Relaxed structures from a DFT study of Cl on S's site in free-standing monolayer 2H-MoS2

They can include metastable forms and reference structures, such as a clean host or a free molecule. Learned potentials proposed many of the starting structures, and made any amorphous part.

A slab (ClMo81S161, charge +1), relaxed in r2SCAN+rVV10:
243
Lattice="28.5506 0 0 -14.2753 24.7256 0 0 0 19" pbc="T T F"
S 3.165 1.849 7.913
S 6.342 1.836 7.897
S 9.517 1.834 7.888
S 12.689 1.833 7.886
S 15.861 1.833 7.886
S 19.034 1.835 7.888
S 22.208 1.836 7.894
S 25.387 1.849 7.91
S -1.597 4.564 7.911
S 1.597 4.563 7.912
S 4.761 4.58 7.902
S 7.933 4.581 7.891
S 11.104 4.581 7.887
S 14.275 4.58 7.886
S 17.446 4.581 7.887
S 20.617 4.582 7.89
S 23.789 4.581 7.9
S -3.176 7.322 7.895
S 0 7.312 7.899
S 3.176 7.321 7.896
S 6.348 7.326 7.891
S 9.519 7.327 7.888
S 12.69 7.327 7.886
S 15.861 7.327 7.886
S 19.031 7.327 7.887
S 22.202 7.327 7.89
S -4.761 10.072 7.888
S -1.587 10.067 7.89
S 1.587 10.067 7.889
S 4.761 10.071 7.887
S 7.933 10.074 7.887
S 11.104 10.074 7.886
S 14.275 10.073 7.886
S 17.446 10.074 7.886
S 20.617 10.074 7.887
S -6.346 12.82 7.886
S -3.173 12.818 7.886
S 0 12.817 7.886
S 3.173 12.818 7.886
S 6.346 12.82 7.886
S 9.518 12.82 7.886
S 12.69 12.819 7.886
S 15.861 12.819 7.886
S 19.032 12.82 7.886
S -7.932 15.567 7.886
S -4.76 15.567 7.885
S -1.587 15.566 7.885
S 1.587 15.566 7.885
S 4.76 15.567 7.885
S 7.932 15.567 7.886
S 11.104 15.566 7.887
S 14.275 15.565 7.888
S 17.446 15.566 7.887
S -9.519 18.314 7.888
S -6.347 18.316 7.886
S -3.174 18.316 7.885
S 0 18.315 7.885
S 3.174 18.316 7.885
S 6.347 18.316 7.886
S 9.519 18.314 7.888
S 12.691 18.312 7.89
S 15.86 18.312 7.891
S -11.108 21.062 7.897
S -7.937 21.066 7.89
S -4.762 21.065 7.886
S -1.587 21.064 7.885
S 1.587 21.064 7.885
S 4.762 21.065 7.886
S 7.937 21.066 7.889
S 11.11 21.062 7.895
S 14.276 21.059 7.901
S -12.707 23.809 7.913
S -9.53 23.817 7.902
S -6.351 23.814 7.89
S -3.174 23.812 7.886
S 0 23.811 7.885
S 3.174 23.812 7.886
S 6.35 23.814 7.889
S 9.53 23.817 7.897
S 12.71 23.809 7.911
S 0 1.832 7.965
Mo 9.515 0.002 9.444
Mo 12.689 0.002 9.441
Mo 15.862 0.002 9.441
Mo 19.036 0.003 9.443
Mo 22.21 0.004 9.448
Mo 11.104 2.749 9.442
Mo 14.275 2.749 9.441
Mo 17.446 2.749 9.442
Mo 7.934 2.75 9.448
Mo 20.617 2.75 9.446
Mo 9.52 5.497 9.444
Mo 12.69 5.496 9.442
Mo 15.86 5.496 9.442
Mo 19.031 5.497 9.445
Mo 22.2 5.498 9.449
Mo -1.588 8.237 9.449
Mo 1.588 8.237 9.45
Mo 4.763 8.243 9.447
Mo 7.934 8.243 9.445
Mo 11.105 8.243 9.443
Mo 14.275 8.243 9.442
Mo 17.446 8.243 9.443
Mo 20.616 8.243 9.444
Mo 23.788 8.243 9.447
Mo -6.347 10.989 9.442
Mo -3.174 10.986 9.443
Mo 0 10.985 9.443
Mo 3.174 10.986 9.442
Mo 6.347 10.989 9.442
Mo 9.519 10.989 9.442
Mo 12.69 10.989 9.442
Mo 15.861 10.989 9.442
Mo 19.032 10.989 9.442
Mo -7.932 13.736 9.441
Mo -4.76 13.735 9.441
Mo -1.587 13.734 9.441
Mo 1.587 13.734 9.441
Mo 4.76 13.735 9.441
Mo 7.932 13.736 9.441
Mo 11.104 13.735 9.442
Mo 14.275 13.734 9.443
Mo 17.447 13.735 9.442
Mo -9.518 16.482 9.442
Mo -6.346 16.483 9.441
Mo -3.173 16.483 9.44
Mo 0 16.483 9.44
Mo 3.173 16.483 9.44
Mo 6.346 16.483 9.441
Mo 9.518 16.482 9.442
Mo 12.689 16.48 9.444
Mo 15.861 16.48 9.444
Mo -7.933 19.232 9.444
Mo -4.761 19.232 9.441
Mo -1.587 19.231 9.44
Mo 1.587 19.231 9.44
Mo 4.761 19.232 9.441
Mo 7.933 19.232 9.444
Mo 11.105 19.227 9.446
Mo 17.446 19.227 9.448
Mo -6.348 21.98 9.444
Mo -3.174 21.98 9.441
Mo 0 21.979 9.44
Mo 3.174 21.98 9.441
Mo 6.349 21.98 9.443
Mo 9.523 21.979 9.448
Mo 3.161 0.007 9.463
Mo 6.341 0.004 9.451
Mo 25.391 0.007 9.459
Mo 1.607 2.76 9.484
Mo 4.765 2.752 9.464
Mo 23.786 2.752 9.46
Mo 26.943 2.76 9.482
Mo -0.001 5.482 9.461
Mo 3.179 5.498 9.463
Mo 6.35 5.498 9.451
Mo 25.371 5.499 9.461
Mo 14.275 19.224 9.451
Mo -9.522 21.979 9.451
Mo 12.69 21.971 9.462
Mo 15.861 21.97 9.463
Mo 14.276 24.702 9.484
S 3.194 1.835 11.024
S 6.357 1.833 11.01
S 9.521 1.833 11
S 12.69 1.832 10.998
S 15.86 1.832 10.998
S 19.03 1.833 11
S 22.194 1.832 11.006
S 25.355 1.833 11.021
S -1.6 4.597 11.022
S 1.598 4.597 11.023
S 4.773 4.588 11.016
S 7.939 4.582 11.004
S 11.107 4.58 10.999
S 14.275 4.58 10.998
S 17.444 4.58 10.999
S 20.613 4.581 11.003
S 23.778 4.587 11.013
S -3.18 7.336 11.008
S 0 7.325 11.007
S 3.179 7.337 11.009
S 6.351 7.331 11.004
S 9.521 7.328 11
S 12.691 7.327 10.999
S 15.86 7.327 10.999
S 19.03 7.328 11
S 22.2 7.331 11.003
S -4.762 10.076 11
S -1.587 10.073 11
S 1.587 10.074 11
S 4.762 10.077 11
S 7.934 10.076 10.999
S 11.105 10.074 10.999
S 14.275 10.073 10.998
S 17.446 10.074 10.999
S 20.617 10.076 10.999
S -6.346 12.821 10.998
S -3.173 12.82 10.997
S 0 12.819 10.997
S 3.173 12.82 10.997
S 6.346 12.821 10.998
S 9.518 12.82 10.998
S 12.689 12.819 10.999
S 15.861 12.819 10.999
S 19.033 12.82 10.998
S -7.931 15.567 10.998
S -4.759 15.568 10.996
S -1.586 15.567 10.996
S 1.586 15.567 10.996
S 4.759 15.568 10.996
S 7.931 15.567 10.998
S 11.103 15.564 10.999
S 14.275 15.563 11
S 17.448 15.564 10.999
S -9.516 18.311 11
S -6.345 18.315 10.997
S -3.173 18.315 10.996
S 0 18.315 10.996
S 3.173 18.315 10.996
S 6.345 18.315 10.997
S 9.516 18.311 11
S 12.688 18.307 11.003
S 15.863 18.307 11.004
S 14.275 21.046 11.015
S -11.098 21.051 11.01
S -7.931 21.062 11.001
S -4.76 21.063 10.997
S -1.587 21.063 10.996
S 1.587 21.063 10.996
S 4.76 21.063 10.997
S 7.932 21.062 11
S 11.098 21.051 11.007
S -12.68 23.79 11.024
S -9.518 23.811 11.009
S -6.344 23.81 11.001
S -3.172 23.811 10.997
S 0 23.811 10.996
S 3.172 23.811 10.997
S 6.345 23.81 11
S 9.519 23.81 11.005
S 12.681 23.79 11.022
Cl -0.002 1.833 11.115

A slab (ClMo36S71, net moment 1 μB), relaxed in rev-vdW-DF2:
108
Lattice="19.0201 0 0 -9.5101 16.4719 0 0 0 19" pbc="T T F"
S 3.191 1.828 7.806
S 6.35 1.828 7.819
S 9.515 1.829 7.827
S 12.685 1.831 7.839
S 1.592 4.593 7.808
S 4.762 4.579 7.818
S 7.931 4.577 7.822
S 11.1 4.576 7.832
S 14.269 4.572 7.848
S -3.169 7.311 7.844
S -0.005 7.312 7.836
S 3.173 7.33 7.819
S 6.344 7.326 7.822
S 9.514 7.323 7.829
S 12.682 7.319 7.837
S -4.756 10.066 7.837
S -1.587 10.063 7.834
S 1.584 10.067 7.828
S 4.757 10.071 7.827
S 7.928 10.07 7.833
S 11.095 10.069 7.837
S -6.349 12.817 7.844
S -3.174 12.811 7.834
S 0 12.811 7.83
S 3.173 12.814 7.832
S 6.343 12.815 7.84
S 9.509 12.816 7.848
S -4.764 15.557 7.835
S -1.585 15.555 7.827
S 1.589 15.557 7.831
S 4.765 15.562 7.845
S -0.008 1.826 7.908
S 15.862 1.841 7.865
S -1.594 4.549 7.864
S -7.953 15.563 7.864
S 7.939 15.562 7.865
Mo 1.637 2.772 9.342
Mo 3.165 0.009 9.405
Mo 6.341 0.002 9.393
Mo 9.51 0 9.395
Mo 12.679 0 9.406
Mo 15.851 0.001 9.427
Mo 4.767 2.744 9.384
Mo 7.928 2.746 9.39
Mo 11.093 2.745 9.4
Mo 14.257 2.744 9.421
Mo 0.004 5.481 9.406
Mo 3.175 5.501 9.384
Mo 6.345 5.494 9.386
Mo 9.511 5.491 9.395
Mo 12.678 5.491 9.407
Mo 15.846 5.488 9.423
Mo -4.756 8.235 9.406
Mo -1.583 8.236 9.405
Mo 1.587 8.235 9.394
Mo 4.757 8.238 9.391
Mo 7.926 8.237 9.395
Mo 11.095 8.236 9.402
Mo -6.341 10.982 9.406
Mo -3.17 10.982 9.403
Mo 0 10.981 9.398
Mo 3.17 10.981 9.396
Mo 6.339 10.979 9.4
Mo 9.509 10.98 9.408
Mo -4.754 13.729 9.404
Mo -1.586 13.727 9.397
Mo 1.585 13.726 9.398
Mo 4.754 13.726 9.406
Mo 7.92 13.72 9.421
Mo 11.09 13.725 9.423
Mo 17.41 2.743 9.46
Mo 9.495 16.453 9.46
S 4.76 4.579 10.948
S 3.174 1.848 10.957
S 6.344 1.833 10.959
S 9.506 1.83 10.963
S 12.664 1.827 10.977
S 15.813 1.825 11.003
S -1.586 4.596 10.993
S 1.603 4.568 10.955
S 7.924 4.577 10.959
S 11.088 4.575 10.969
S 14.253 4.579 10.986
S -3.17 7.329 10.977
S 0.007 7.318 10.967
S 3.174 7.322 10.96
S 6.34 7.319 10.959
S 9.507 7.319 10.965
S 12.677 7.323 10.973
S -4.754 10.067 10.972
S -1.582 10.068 10.97
S 1.586 10.064 10.963
S 4.752 10.062 10.964
S 7.921 10.06 10.969
S 11.095 10.063 10.973
S -6.333 12.808 10.977
S -3.167 12.813 10.97
S -0.001 12.811 10.965
S 3.165 12.808 10.967
S 6.329 12.799 10.977
S 9.508 12.8 10.986
S -7.907 15.547 10.992
S 7.903 15.528 11.004
S -4.753 15.564 10.966
S -1.586 15.559 10.963
S 1.58 15.555 10.967
S 4.746 15.551 10.98
Cl -0.113 1.765 11.194

A slab (ClMo81S161, net moment 1 μB), relaxed in r2SCAN+rVV10:
243
Lattice="28.5506 0 0 -14.2753 24.7256 0 0 0 19" pbc="T T F"
S 3.202 1.816 7.806
S 6.357 1.827 7.822
S 9.522 1.829 7.826
S 12.692 1.83 7.827
S 15.863 1.832 7.83
S 19.035 1.832 7.836
S 22.209 1.833 7.849
S 1.587 4.611 7.807
S 4.764 4.582 7.82
S 7.936 4.579 7.822
S 11.106 4.579 7.825
S 14.277 4.579 7.828
S 17.449 4.58 7.834
S 20.622 4.58 7.843
S -0.007 7.321 7.844
S 3.174 7.339 7.822
S 6.347 7.331 7.822
S 9.52 7.328 7.824
S 12.691 7.327 7.827
S 15.863 7.327 7.832
S 19.036 7.326 7.838
S 22.207 7.324 7.846
S -4.759 10.069 7.844
S -1.588 10.07 7.84
S 1.583 10.075 7.832
S 4.759 10.079 7.826
S 7.932 10.076 7.825
S 11.105 10.075 7.827
S 14.277 10.074 7.831
S 17.449 10.074 7.835
S 20.621 10.072 7.839
S -6.345 12.819 7.838
S -3.173 12.818 7.837
S -0.002 12.82 7.833
S 3.171 12.823 7.828
S 6.345 12.824 7.827
S 9.518 12.822 7.828
S 12.691 12.822 7.832
S 15.862 12.822 7.835
S 19.034 12.821 7.837
S -7.932 15.568 7.838
S -4.76 15.567 7.836
S -1.588 15.567 7.833
S 1.585 15.568 7.83
S 4.758 15.57 7.828
S 7.932 15.569 7.83
S 11.104 15.569 7.834
S 14.276 15.569 7.838
S 17.447 15.569 7.839
S -9.52 18.317 7.84
S -6.347 18.315 7.837
S -3.174 18.314 7.833
S -0.001 18.315 7.83
S 3.173 18.316 7.829
S 6.346 18.317 7.831
S 9.518 18.316 7.836
S 12.691 18.317 7.843
S 15.86 18.317 7.846
S -7.935 21.062 7.84
S -4.76 21.061 7.833
S -1.586 21.061 7.83
S 1.587 21.062 7.829
S 4.761 21.064 7.832
S 7.935 21.065 7.839
S 11.106 21.064 7.849
S -9.524 23.806 7.843
S -6.345 23.806 7.831
S -3.171 23.808 7.828
S 0.001 23.809 7.828
S 3.174 23.81 7.831
S 6.349 23.812 7.839
S -0.004 1.829 7.923
S 25.39 1.844 7.877
S -1.598 4.554 7.876
S 23.793 4.577 7.859
S -3.173 7.317 7.853
S -11.112 21.067 7.853
S 14.274 21.065 7.859
S -12.717 23.812 7.876
S 9.527 23.815 7.854
S 12.705 23.814 7.877
Mo 1.652 2.782 9.32
Mo 3.17 0 9.403
Mo 6.348 0.001 9.387
Mo 9.52 -0.001 9.384
Mo 12.69 -0.001 9.383
Mo 15.861 0 9.385
Mo 19.032 0 9.391
Mo 22.204 0 9.402
Mo 25.379 0.001 9.424
Mo 4.773 2.744 9.373
Mo 7.937 2.747 9.379
Mo 11.106 2.747 9.381
Mo 14.276 2.747 9.384
Mo 17.446 2.747 9.389
Mo 20.615 2.747 9.398
Mo 23.781 2.747 9.419
Mo -0.002 5.492 9.405
Mo 3.177 5.508 9.373
Mo 6.35 5.498 9.375
Mo 9.52 5.495 9.379
Mo 12.69 5.495 9.382
Mo 15.861 5.495 9.387
Mo 19.031 5.495 9.394
Mo 22.202 5.495 9.406
Mo 25.373 5.494 9.422
Mo -4.76 8.242 9.402
Mo -1.586 8.243 9.401
Mo 1.589 8.244 9.387
Mo 4.761 8.247 9.379
Mo 7.933 8.244 9.379
Mo 11.104 8.243 9.382
Mo 14.275 8.242 9.385
Mo 17.447 8.242 9.39
Mo 20.618 8.242 9.397
Mo -6.345 10.989 9.395
Mo -3.172 10.989 9.397
Mo 0 10.99 9.391
Mo 3.173 10.992 9.384
Mo 6.346 10.992 9.381
Mo 9.517 10.99 9.382
Mo 12.689 10.989 9.385
Mo 15.861 10.989 9.389
Mo 19.033 10.989 9.392
Mo -7.931 13.736 9.393
Mo -4.758 13.736 9.392
Mo -1.586 13.737 9.39
Mo 1.586 13.737 9.386
Mo 4.758 13.738 9.383
Mo 7.931 13.737 9.384
Mo 11.103 13.736 9.387
Mo 14.275 13.735 9.39
Mo 17.447 13.736 9.392
Mo -9.517 16.483 9.395
Mo -6.345 16.484 9.392
Mo -3.172 16.484 9.389
Mo 0 16.484 9.386
Mo 3.172 16.484 9.385
Mo 6.344 16.484 9.385
Mo 9.516 16.482 9.389
Mo 12.688 16.481 9.394
Mo 15.861 16.482 9.396
Mo -11.104 19.23 9.402
Mo -7.931 19.231 9.394
Mo -4.758 19.231 9.39
Mo -1.586 19.231 9.386
Mo 1.586 19.231 9.385
Mo 4.758 19.231 9.386
Mo 7.93 19.23 9.391
Mo 11.101 19.227 9.398
Mo 14.274 19.227 9.406
Mo -9.515 21.978 9.401
Mo -6.344 21.978 9.391
Mo -3.171 21.978 9.386
Mo 0 21.978 9.385
Mo 3.172 21.978 9.386
Mo 6.344 21.978 9.392
Mo 9.515 21.976 9.403
Mo 12.683 21.969 9.419
Mo 15.858 21.974 9.421
Mo 26.94 2.749 9.459
Mo 14.264 24.704 9.459
S 3.176 1.849 10.933
S 6.352 1.836 10.938
S 9.52 1.833 10.937
S 12.69 1.831 10.939
S 15.858 1.831 10.942
S 19.026 1.83 10.948
S 1.604 4.571 10.931
S 4.764 4.582 10.924
S 7.933 4.581 10.933
S 11.103 4.579 10.937
S 14.273 4.578 10.94
S 17.442 4.578 10.945
S 3.18 7.33 10.938
S 6.347 7.327 10.933
S 9.517 7.326 10.936
S 12.688 7.326 10.939
S 15.858 7.326 10.943
S 19.029 7.327 10.949
S 1.59 10.075 10.943
S 4.761 10.076 10.937
S 7.931 10.074 10.937
S 11.102 10.072 10.939
S 14.273 10.072 10.942
S 17.445 10.073 10.946
S -6.345 12.822 10.949
S -3.171 12.823 10.948
S 0.002 12.823 10.944
S 3.174 12.822 10.94
S 6.345 12.821 10.939
S 9.515 12.819 10.94
S 12.687 12.818 10.943
S 15.86 12.819 10.946
S 19.033 12.82 10.948
S -7.93 15.567 10.949
S -4.757 15.569 10.947
S -1.585 15.569 10.944
S 1.587 15.569 10.941
S 4.758 15.568 10.94
S 7.928 15.566 10.942
S 11.1 15.564 10.945
S 14.274 15.564 10.949
S -6.342 18.315 10.948
S -3.17 18.316 10.944
S 0.001 18.316 10.941
S 3.171 18.315 10.941
S 6.342 18.313 10.943
S 9.511 18.309 10.948
S -4.755 21.063 10.944
S -1.585 21.063 10.941
S 1.585 21.062 10.941
S 4.755 21.061 10.944
S -6.341 23.813 10.943
S -3.17 23.81 10.94
S 0 23.809 10.94
S 3.169 23.808 10.943
S 22.187 1.828 10.962
S 25.34 1.828 10.987
S -1.588 4.601 10.979
S 20.61 4.579 10.955
S 23.778 4.583 10.972
S -3.174 7.337 10.963
S 0.007 7.33 10.952
S 22.201 7.33 10.957
S -4.759 10.077 10.955
S -1.583 10.078 10.952
S 20.618 10.075 10.95
S 17.448 15.565 10.95
S -9.514 18.313 10.951
S 12.684 18.307 10.955
S 15.862 18.309 10.957
S 11.091 21.048 10.962
S 14.272 21.049 10.973
S -11.095 21.056 10.962
S -7.925 21.063 10.952
S 7.924 21.058 10.95
S -12.67 23.798 10.978
S -9.51 23.814 10.951
S 6.338 23.806 10.95
S 9.507 23.804 10.965
S 12.667 23.779 10.987
Cl -0.121 1.762 11.194

A slab (ClMo36S71, charge -1, net moment 2 μB), relaxed in r2SCAN+rVV10:
108
Lattice="19.0338 0 0 -9.5169 16.4837 0 0 0 19" pbc="T T F"
S 9.517 1.828 7.848
S 7.931 4.577 7.848
S 11.103 4.577 7.847
S 6.345 7.324 7.848
S 9.517 7.324 7.846
S 12.689 7.324 7.847
S -4.757 10.073 7.847
S -1.585 10.074 7.848
S 1.585 10.074 7.848
S 4.757 10.073 7.848
S 7.931 10.072 7.848
S 11.103 10.072 7.847
S -3.17 12.819 7.848
S 0 12.819 7.847
S 3.17 12.819 7.848
S -1.584 15.564 7.848
S 1.585 15.564 7.848
S 0.001 1.831 7.928
S 3.185 1.828 7.854
S 6.347 1.828 7.852
S 12.687 1.828 7.852
S 15.85 1.828 7.854
S -1.59 4.587 7.855
S 1.591 4.588 7.854
S 4.759 4.577 7.854
S 14.275 4.577 7.854
S -3.171 7.327 7.851
S 0 7.326 7.854
S 3.172 7.328 7.851
S -6.342 12.818 7.852
S 6.342 12.818 7.852
S 9.517 12.819 7.854
S -7.924 15.558 7.855
S -4.757 15.565 7.854
S 4.757 15.565 7.855
S 7.924 15.557 7.855
Mo 4.766 2.744 9.411
Mo 7.935 2.746 9.403
Mo 11.099 2.746 9.403
Mo 14.268 2.744 9.411
Mo 1.648 2.781 9.406
Mo 17.387 2.779 9.406
Mo -3.174 5.5 9.41
Mo 0.001 5.502 9.416
Mo 3.175 5.5 9.411
Mo 6.347 5.494 9.403
Mo 9.517 5.493 9.401
Mo 12.687 5.494 9.403
Mo -4.761 8.243 9.402
Mo -1.583 8.248 9.405
Mo 1.583 8.248 9.405
Mo 4.761 8.244 9.403
Mo 7.931 8.24 9.401
Mo 11.103 8.24 9.401
Mo -6.343 10.984 9.403
Mo -3.17 10.989 9.403
Mo 0 10.989 9.403
Mo 3.17 10.989 9.403
Mo 6.343 10.984 9.403
Mo 9.517 10.985 9.403
Mo -7.926 13.729 9.411
Mo -4.75 13.733 9.405
Mo -1.585 13.734 9.403
Mo 1.585 13.734 9.403
Mo 4.75 13.733 9.406
Mo 7.926 13.729 9.411
Mo 9.516 16.413 9.407
Mo -6.336 16.478 9.416
Mo -3.167 16.475 9.406
Mo 0 16.48 9.404
Mo 3.167 16.475 9.405
Mo 6.337 16.478 9.416
S 3.196 1.83 10.97
S 6.355 1.826 10.96
S 9.517 1.828 10.958
S 12.679 1.826 10.96
S 15.838 1.83 10.971
S -1.598 4.597 10.969
S 1.598 4.597 10.97
S 4.766 4.581 10.96
S 7.933 4.578 10.957
S 11.101 4.578 10.957
S 14.269 4.581 10.96
S -3.174 7.335 10.96
S 0 7.335 10.962
S 3.174 7.335 10.96
S 6.346 7.326 10.957
S 9.517 7.324 10.956
S 12.688 7.326 10.956
S -4.757 10.072 10.957
S -1.586 10.077 10.96
S 1.586 10.077 10.96
S 4.757 10.072 10.957
S 7.93 10.07 10.957
S 11.104 10.07 10.956
S -6.337 12.812 10.96
S -3.168 12.817 10.96
S 0 12.819 10.959
S 3.168 12.817 10.96
S 6.337 12.812 10.96
S 9.517 12.811 10.96
S -7.919 15.547 10.97
S 7.919 15.546 10.97
S -4.749 15.561 10.963
S -1.582 15.563 10.96
S 1.582 15.563 10.96
S 4.749 15.561 10.963
Cl -0.001 1.83 11.154

A slab (ClMo36S71, charge -1, net moment 2 μB), relaxed in rev-vdW-DF2:
108
Lattice="19.0201 0 0 -9.5101 16.4719 0 0 0 19" pbc="T T F"
S 3.176 1.832 7.847
S 6.339 1.829 7.845
S 9.51 1.828 7.84
S 12.681 1.829 7.845
S 15.845 1.833 7.848
S -1.59 4.578 7.848
S 1.59 4.579 7.846
S 4.754 4.574 7.846
S 7.925 4.575 7.839
S 11.096 4.575 7.839
S 14.266 4.574 7.847
S -3.169 7.32 7.845
S 0 7.315 7.848
S 3.169 7.32 7.844
S 6.34 7.32 7.838
S 9.51 7.321 7.837
S 12.68 7.32 7.839
S -4.754 10.067 7.84
S -1.585 10.067 7.84
S 1.584 10.067 7.84
S 4.754 10.067 7.839
S 7.925 10.067 7.839
S 11.095 10.067 7.839
S -6.34 12.813 7.845
S -3.169 12.812 7.841
S 0 12.812 7.84
S 3.169 12.812 7.84
S 6.34 12.813 7.845
S 9.51 12.813 7.847
S -7.926 15.551 7.848
S -4.76 15.559 7.849
S -1.585 15.556 7.841
S 1.585 15.556 7.841
S 4.76 15.56 7.849
S 7.925 15.551 7.848
S 0 1.831 7.916
Mo 3.167 0.002 9.421
Mo 15.852 0.001 9.421
Mo 4.758 2.744 9.416
Mo 7.929 2.747 9.407
Mo 11.091 2.747 9.407
Mo 14.263 2.745 9.417
Mo 1.638 2.776 9.414
Mo 17.383 2.775 9.418
Mo -3.171 5.492 9.417
Mo 0 5.488 9.42
Mo 3.171 5.493 9.416
Mo 6.342 5.492 9.407
Mo 9.51 5.489 9.405
Mo 12.678 5.491 9.408
Mo -1.581 8.242 9.41
Mo 1.581 8.242 9.409
Mo 4.759 8.238 9.406
Mo 7.924 8.236 9.404
Mo 11.096 8.236 9.405
Mo 14.262 8.238 9.407
Mo -3.169 10.982 9.408
Mo 0 10.98 9.407
Mo 3.168 10.982 9.407
Mo 6.339 10.977 9.406
Mo 9.51 10.979 9.408
Mo 12.68 10.977 9.407
Mo -7.924 13.725 9.417
Mo -4.748 13.728 9.41
Mo -1.586 13.727 9.407
Mo 1.586 13.727 9.407
Mo 4.748 13.727 9.41
Mo 7.924 13.725 9.417
Mo 9.509 16.413 9.418
Mo -3.167 16.465 9.41
Mo 0 16.47 9.408
Mo 3.167 16.465 9.41
S 3.191 1.833 10.991
S 6.348 1.827 10.977
S 9.51 1.829 10.974
S 12.672 1.826 10.978
S 15.829 1.832 10.992
S -1.597 4.593 10.992
S 1.597 4.593 10.99
S 4.762 4.58 10.977
S 7.927 4.576 10.973
S 11.093 4.576 10.973
S 14.258 4.58 10.979
S -3.171 7.33 10.977
S 0 7.324 10.977
S 3.171 7.33 10.976
S 6.342 7.322 10.972
S 9.51 7.321 10.972
S 12.678 7.322 10.973
S -4.754 10.066 10.974
S -1.584 10.07 10.976
S 1.584 10.07 10.976
S 4.754 10.066 10.973
S 7.924 10.064 10.973
S 11.095 10.064 10.973
S -6.333 12.806 10.977
S -3.167 12.81 10.977
S 0 12.811 10.974
S 3.166 12.81 10.976
S 6.333 12.805 10.977
S 9.51 12.802 10.978
S -7.917 15.538 10.991
S 7.916 15.537 10.992
S -4.753 15.555 10.978
S -1.582 15.554 10.977
S 1.582 15.554 10.977
S 4.752 15.555 10.978
Cl -0.001 1.828 11.163
